Relaxed crystal structures

HfVF6 (Fm-3m), relaxed in r2SCAN+rVV10:
{"group": "Fm-3m", "cell": {"a": 8.101}, "sites": [["Hf", "4a", 0, 0, 0], ["V", "4b", 0.5, 0.5, 0.5], ["F", "24e", 0.2466, 0, 0]]}

KNiVF5 (C2/m), relaxed in r2SCAN+rVV10:
{"group": "C2/m", "cell": {"a": 8.224, "b": 7.949, "c": 6.562, "beta": 109.49}, "sites": [["K", "4g", 0, 0.2496, 0], ["Ni", "4i", 0.3338, 0, 0.3174], ["V", "4i", 0.8361, 0, 0.3337], ["F", "4i", 0.2559, 0, -0.0029], ["F", "4i", 0.0884, 0, 0.326], ["F", "4i", 0.5885, 0, 0.3529], ["F", "8j", 0.3271, 0.2458, 0.2983]]}

VMoO2F4 (I4/m), relaxed in r2SCAN+rVV10:
{"group": "I4/m", "cell": {"a": 5.438, "c": 7.331}, "sites": [["V", "2a", 0, 0, 0], ["Mo", "2b", 0, 0, 0.5], ["O", "4e", 0, 0, 0.2499], ["F", "8h", 0.1835, 0.3115, 0]]}

Fe2VO5 (P-1), relaxed in r2SCAN+rVV10:
{"group": "P-1", "cell": {"a": 5.602, "b": 4.998, "c": 6.933, "alpha": 89.66, "beta": 108.59, "gamma": 117.05}, "sites": [["Fe", "1a", 0, 0, 0], ["Fe", "1b", 0, 0, 0.5], ["Fe", "2i", 0.2737, 0.6277, 0.2293], ["V", "2i", 0.2658, 0.6353, 0.7267], ["O", "2i", -0.0075, 0.1943, 0.2479], ["O", "2i", 0.1663, 0.4258, 0.9389], ["O", "2i", 0.1691, 0.7407, 0.4518], ["O", "2i", 0.4005, 0.053, 0.1614], ["O", "2i", 0.3721, 0.3581, 0.6543]]}

Fe2VO5 (C2/m), relaxed in r2SCAN+rVV10:
{"group": "C2/m", "cell": {"a": 9.533, "b": 6.317, "c": 7.784, "beta": 118.71}, "sites": [["Fe", "4e", 0.25, 0.25, 0], ["Fe", "4i", 0.0687, 0, 0.2275], ["V", "4i", 0.1023, 0.5, 0.287], ["O", "4i", 0.161, 0, 0.0639], ["O", "4i", 0.1871, 0.5, 0.1362], ["O", "8j", 0.9834, 0.2741, 0.2364], ["O", "4i", 0.2472, 0.5, 0.5215]]}

VWNF5 (P4cc), relaxed in r2SCAN+rVV10:
{"group": "P4cc", "cell": {"a": 5.468, "c": 7.852}, "sites": [["V", "2a", 0, 0, 0], ["W", "2b", 0.5, 0.5, 0.0341], ["N", "2b", 0.5, 0.5, 0.2511], ["F", "2a", 0, 0, 0.2499], ["F", "8d", 0.1992, 0.3091, 0.4994]]}
